Relaxed surfaces of LaInSb2 (P21/m)

Miller indices refer to the conventional cell with roughly a = 4.5 Å, b = 4.3 Å, c = 12.0 Å, beta = 99.7°. A slab's termination, or an adsorbate's site, needn't be the most stable one. Unless it was free, the lattice is the bulk crystal's, which may come from another functional.

A (11-2) slab (8 In, 8 La and 16 Sb atoms), relaxed in r2SCAN+rVV10:
32
Lattice="6.3042 0 0 -1.149 12.8021 0 0 0 25.3114" pbc="T T F"
Sb 1.6 3.272 8.179
In -0.457 5.496 8.219
Sb 0.32 8.28 8.197
La 3.501 9.27 8.169
In 2.883 5.813 8.421
Sb -1.017 12.175 8.424
Sb 1.897 12.181 8.356
La 4.767 2.311 8.716
La 0.466 10.438 10.87
Sb 4.895 4.544 11.14
In 2.331 6.894 11.112
In -0.568 7.295 11.129
Sb 3.294 0.545 11.187
Sb 0.002 0.566 11.15
Sb 3.589 9.515 11.315
La 1.727 3.522 11.51
La 3.728 11.698 13.802
Sb 1.866 5.705 13.997
Sb 3.31 1.873 14.124
Sb 0.298 1.852 14.161
In -0.282 7.925 14.182
In 3.124 8.326 14.2
Sb 0.56 10.676 14.171
La 4.989 4.782 14.442
La 1.837 0.107 16.596
Sb 0.167 3.045 16.887
In 2.572 9.407 16.89
Sb 3.557 3.04 16.955
La 1.954 5.95 17.142
Sb 5.134 6.94 17.114
In -0.393 9.724 17.093
Sb 3.855 11.948 17.132

A (001) slab (4 In, 4 La and 8 Sb atoms), relaxed in r2SCAN+rVV10 with the first 6 atoms held:
16
Lattice="4.5624 0 0 0 8.7011 0 0 0 27.4607" pbc="T T F"
La 1.145 1.088 11.413
La 1.145 5.438 11.413
Sb 3.425 1.088 13.932
Sb 3.425 5.438 13.932
Sb 1.137 3.263 13.974
Sb 1.137 7.613 13.974
In 3.429 1.106 8.127
In 1.149 3.263 8.085
In 3.429 5.42 8.127
Sb 3.425 7.613 10.195
Sb 3.425 3.263 10.452
La 3.421 7.613 16.429
La 3.42 3.263 16.622
Sb 1.139 1.058 17.508
Sb 1.139 5.468 17.508
In 1.141 7.613 19.41

A (10-3) slab (8 In, 8 La and 16 Sb atoms), relaxed in r2SCAN+rVV10:
32
Lattice="4.3506 0 0 0 16.6218 0 0 0 30.1256" pbc="T T F"
In 1.088 5.111 8.526
Sb 1.088 12.292 9.515
La 1.088 9.017 9.608
Sb 3.263 6.74 10.033
Sb 1.088 0.207 10.359
In 1.088 3.072 10.818
Sb 3.263 11.034 11.142
La 3.263 14.336 11.222
In 3.263 0.83 12.353
La 1.088 5.993 12.453
Sb 1.088 9.373 12.839
Sb 3.263 3.579 13.116
Sb 1.088 13.556 13.556
In 1.088 16.346 14.155
Sb 3.263 7.834 14.302
La 3.263 11.252 14.583
La 1.088 2.747 15.543
Sb 1.088 6.164 15.824
In 3.263 14.274 15.97
Sb 3.263 0.443 16.569
Sb 1.088 10.42 17.009
Sb 3.263 4.626 17.287
La 3.263 8.006 17.673
In 1.088 13.168 17.772
La 1.088 16.284 18.904
Sb 1.088 2.965 18.983
In 3.263 10.926 19.307
Sb 3.263 13.792 19.767
Sb 1.088 7.259 20.093
La 3.263 4.981 20.518
Sb 3.263 1.706 20.611
In 3.263 8.888 21.6

A (110) slab (8 In, 8 La and 16 Sb atoms), relaxed in r2SCAN+rVV10:
32
Lattice="6.3042 0 0 -1.4486 11.9012 0 0 0 27.5659" pbc="T T F"
Sb 4.636 3.761 7.893
La 1.527 2.728 8.115
In 2.426 5.756 8.907
Sb 3.272 0.076 9.206
Sb 6.198 0.056 9.174
In -0.554 6.015 9.217
Sb 3.28 8.205 10.108
La 0.156 9.245 10.325
La 4.754 2.523 10.974
Sb 1.613 3.597 11.15
In 5.377 5.629 12.131
Sb -1.323 11.714 12.138
Sb 1.696 11.669 12.138
In 2.472 6.09 12.292
Sb 0.259 7.956 13.358
La 3.432 9.026 13.433
La 1.723 2.144 14.133
Sb 4.896 3.214 14.208
In 2.683 5.08 15.274
In -0.222 5.542 15.434
Sb -1.274 11.358 15.428
Sb 2.011 11.403 15.428
Sb 3.542 7.573 16.416
La 0.401 8.647 16.592
La 4.999 1.926 17.241
Sb 1.876 2.965 17.458
In -0.595 5.156 18.349
Sb -1.043 11.114 18.392
Sb 1.884 11.094 18.36
In 2.729 5.414 18.659
La 3.628 8.443 19.451
Sb 0.519 7.409 19.673

A (11-1) slab (16 In, 16 La and 32 Sb atoms), relaxed in r2SCAN+rVV10:
64
Lattice="6.3042 0 0 -2.5976 23.9042 0 0 0 28.1067" pbc="T T F"
Sb 2.071 11.716 8.048
Sb 5.01 11.696 8.03
Sb 3.513 15.424 8.651
Sb 1.594 3.436 8.8
La 0.388 14.426 8.985
La 4.801 2.477 9.223
In 5.629 5.663 9.261
In 1.611 17.604 9.301
In 2.646 5.969 9.517
In -1.339 17.736 9.583
Sb 0.315 8.295 9.848
La 3.508 9.349 9.807
Sb 2.184 20.347 9.888
La -0.945 21.261 10.043
Sb 3.235 0.142 10.909
Sb 0.144 0.154 10.88
Sb -1.139 12.134 10.92
Sb 1.96 12.16 10.926
Sb 0.482 16.004 11.885
Sb 4.899 4.068 11.964
La 3.621 14.927 11.995
La 1.726 2.97 12.082
In 4.09 18.363 12.328
In 2.42 6.266 12.451
In -0.495 6.76 12.479
In 1.209 18.701 12.534
La 0.468 9.901 12.895
La 2.293 21.839 12.948
Sb 3.587 8.841 13.069
Sb -0.887 20.808 13.185
Sb 0.237 0.656 14.012
Sb 3.295 0.687 13.971
Sb -1.086 12.693 14.095
Sb 2.16 12.661 14.135
Sb 3.745 16.445 14.921
Sb 1.868 4.508 15.038
La 4.986 3.448 15.212
La 0.564 15.414 15.159
In -0.354 6.589 15.627
In 1.648 18.552 15.573
In 3.035 7.083 15.656
In -1.233 18.89 15.779
La 3.729 10.379 16.024
Sb 0.556 9.281 16.143
La -0.764 22.326 16.111
Sb 2.375 21.249 16.222
Sb 0.289 1.214 17.187
Sb 3.495 1.189 17.18
Sb -0.993 13.195 17.226
Sb 2.22 13.207 17.198
La 3.802 15.992 18.064
Sb 0.673 16.906 18.219
La 1.947 4 18.3
Sb 5.14 5.054 18.259
In -2.109 19.517 18.523
In 2.808 7.38 18.59
In -0.174 7.686 18.846
In 1.246 19.649 18.806
La 0.654 10.872 18.884
La 2.469 22.827 19.122
Sb 3.86 9.913 19.307
Sb -0.656 21.829 19.455
Sb 3.383 1.632 20.059
Sb 0.445 1.652 20.077

A (001) slab (4 In, 4 La and 8 Sb atoms), relaxed in r2SCAN+rVV10:
16
Lattice="4.3506 0 0 0 9.1248 0 0 0 27.9066" pbc="T T F"
In 3.263 3.514 8.123
In 1.088 5.877 8.34
Sb 1.088 3.49 10.365
Sb 1.088 7.965 10.376
La 3.263 1.126 11.272
La 3.263 5.763 11.443
Sb 1.088 1.119 13.931
Sb 3.263 8.055 13.905
Sb 3.263 3.443 13.975
Sb 1.088 5.632 14.002
La 1.088 7.925 16.464
La 1.088 3.437 16.635
Sb 3.263 1.072 17.542
Sb 3.263 5.722 17.53
In 3.263 7.81 19.566
In 1.088 1.049 19.783
